Relaxed crystal structures

NaNiO2 (C2/m), relaxed in r2SCAN+rVV10:
{"group": "C2/m", "cell": {"a": 5.309, "b": 2.817, "c": 5.523, "beta": 110.76}, "sites": [["Ni", "2a", 0, 0, 0], ["Na", "2d", 0, 0.5, 0.5], ["O", "4i", 0.2857, 0, 0.8028]]}

LiNiO2 (P21/c), relaxed in r2SCAN+rVV10:
{"group": "P2_1/c", "cell": {"a": 4.889, "b": 2.906, "c": 4.869, "beta": 107.6}, "sites": [["Ni", "2a", 0, 0, 0], ["Li", "2d", 0.5, 0, 0.5], ["O", "4e", 0.776, 0.0498, 0.2535]]}

La4NiMn3O12 (P-1), relaxed in r2SCAN+rVV10:
{"group": "P-1", "cell": {"a": 5.507, "b": 5.469, "c": 7.749, "alpha": 90, "beta": 89.95, "gamma": 89.95}, "sites": [["Ni", "1d", 0.5, 0, 0], ["Mn", "1c", 0, 0.5, 0], ["Mn", "1f", 0.5, 0, 0.5], ["Mn", "1g", 0, 0.5, 0.5], ["La", "2i", 0.9972, 0.0196, 0.2472], ["La", "2i", 0.506, 0.5221, 0.2469], ["O", "2i", 0.0658, 0.494, 0.2493], ["O", "2i", 0.4349, 0.9919, 0.257], ["O", "2i", 0.7351, 0.2796, 0.0342], ["O", "2i", 0.781, 0.7672, 0.0338], ["O", "2i", 0.7262, 0.2741, 0.4638], ["O", "2i", 0.7732, 0.7747, 0.4645]]}

Y4NiMn3O12 (P-1), relaxed in r2SCAN+rVV10:
{"group": "P-1", "cell": {"a": 5.213, "b": 5.579, "c": 7.496, "alpha": 90.01, "beta": 90.49, "gamma": 89.58}, "sites": [["Ni", "1d", 0.5, 0, 0], ["Mn", "1c", 0, 0.5, 0], ["Mn", "1f", 0.5, 0, 0.5], ["Mn", "1g", 0, 0.5, 0.5], ["Y", "2i", 0.981, 0.071, 0.2479], ["Y", "2i", 0.5188, 0.5765, 0.246], ["O", "2i", 0.1072, 0.465, 0.2439], ["O", "2i", 0.3952, 0.9685, 0.2558], ["O", "2i", 0.7021, 0.313, 0.0507], ["O", "2i", 0.8177, 0.7924, 0.0547], ["O", "2i", 0.7026, 0.3153, 0.4444], ["O", "2i", 0.8036, 0.8099, 0.4467]]}

Li3Ni2Mn3O8 (R-3), relaxed in r2SCAN+rVV10:
{"group": "R-3", "cell": {"a": 5.879, "c": 14.296}, "sites": [["Ni", "3a", 0, 0, 0], ["Ni", "3b", 0, 0, 0.5], ["Mn", "9d", 0.5, 0, 0.5], ["Li", "9e", 0.5, 0, 0], ["O", "6c", 0, 0, 0.2378], ["O", "18f", 0.5334, 0.5284, 0.2474]]}

Li4Ni3Mn3O10 (P-1), relaxed in r2SCAN+rVV10:
{"group": "P-1", "cell": {"a": 5.14, "b": 5.04, "c": 8.056, "alpha": 65.99, "beta": 66.5, "gamma": 81.86}, "sites": [["Mn", "1a", 0, 0, 0], ["Mn", "2i", 0.7971, 0.6036, 0.3986], ["Ni", "1b", 0, 0, 0.5], ["Ni", "2i", 0.5961, 0.2033, 0.8015], ["Li", "2i", 0.4076, 0.7987, 0.7025], ["Li", "2i", 0.2066, 0.41, 0.0945], ["O", "2i", 0.1888, 0.3718, 0.8513], ["O", "2i", 0.6291, 0.2202, 0.5361], ["O", "2i", 0.996, 0.9831, 0.2447], ["O", "2i", 0.3643, 0.8218, 0.9541], ["O", "2i", 0.7903, 0.6102, 0.6374]]}

Li4Ni3Mn3O10 (P-1), relaxed in r2SCAN+rVV10:
{"group": "P-1", "cell": {"a": 5.011, "b": 5.071, "c": 8.134, "alpha": 66.77, "beta": 65.4, "gamma": 79.52}, "sites": [["Mn", "1a", 0, 0, 0], ["Mn", "2i", 0.3957, 0.7776, 0.7117], ["Ni", "1b", 0, 0, 0.5], ["Ni", "2i", 0.8061, 0.602, 0.3939], ["Li", "2i", 0.5917, 0.194, 0.8119], ["Li", "2i", 0.2042, 0.4053, 0.0949], ["O", "2i", 0.1908, 0.3704, 0.8596], ["O", "2i", 0.6096, 0.2109, 0.5275], ["O", "2i", 0.9855, 0.008, 0.2409], ["O", "2i", 0.3764, 0.8102, 0.9402], ["O", "2i", 0.7864, 0.6194, 0.6457]]}

Li3Ni2Mn3O8 (C2/m), relaxed in r2SCAN+rVV10:
{"group": "C2/m", "cell": {"a": 9.957, "b": 5.892, "c": 5.846, "beta": 125.91}, "sites": [["Li", "2a", 0, 0, 0], ["Li", "2d", 0, 0.5, 0.5], ["Li", "2c", 0, 0, 0.5], ["Mn", "2b", 0, 0.5, 0], ["Mn", "4e", 0.25, 0.25, 0], ["Ni", "4f", 0.25, 0.25, 0.5], ["O", "4i", 0.2346, 0, 0.7205], ["O", "4i", 0.2496, 0, 0.235], ["O", "8j", 0.0115, 0.7335, 0.7775]]}

La4NiMn3O12 (R-3), relaxed in r2SCAN+rVV10:
{"group": "R-3", "cell": {"a": 5.518, "c": 26.491}, "sites": [["Ni", "3a", 0, 0, 0], ["Mn", "3b", 0, 0, 0.5], ["Mn", "6c", 0, 0, 0.25], ["La", "6c", 0, 0, 0.1232], ["La", "6c", 0, 0, 0.3733], ["O", "18f", 0.3416, 0.231, 0.0425], ["O", "18f", 0.9909, 0.438, 0.1245]]}

La4NiMn3O12 (R-3), relaxed in r2SCAN+U:
{"group": "R-3", "cell": {"a": 5.555, "c": 26.637}, "sites": [["Ni", "3a", 0, 0, 0], ["Mn", "3b", 0, 0, 0.5], ["Mn", "6c", 0, 0, 0.25], ["La", "6c", 0, 0, 0.1233], ["La", "6c", 0, 0, 0.3732], ["O", "18f", 0.3436, 0.236, 0.0425], ["O", "18f", 0.9878, 0.4318, 0.1242]]}

La4NiMn3O12 (C2/m), relaxed in r2SCAN+rVV10:
{"group": "C2/m", "cell": {"a": 9.511, "b": 5.452, "c": 9.481, "beta": 108.69}, "sites": [["Ni", "2a", 0, 0, 0], ["Mn", "2d", 0, 0.5, 0.5], ["Mn", "4i", 0.7494, 0, 0.2498], ["La", "4i", 0.1258, 0, 0.3726], ["La", "4i", 0.3711, 0, 0.1183], ["O", "4i", 0.9063, 0, 0.1627], ["O", "4i", 0.4074, 0, 0.6633], ["O", "8j", 0.1476, 0.7468, 0.1103], ["O", "8j", 0.6468, 0.7444, 0.6088]]}
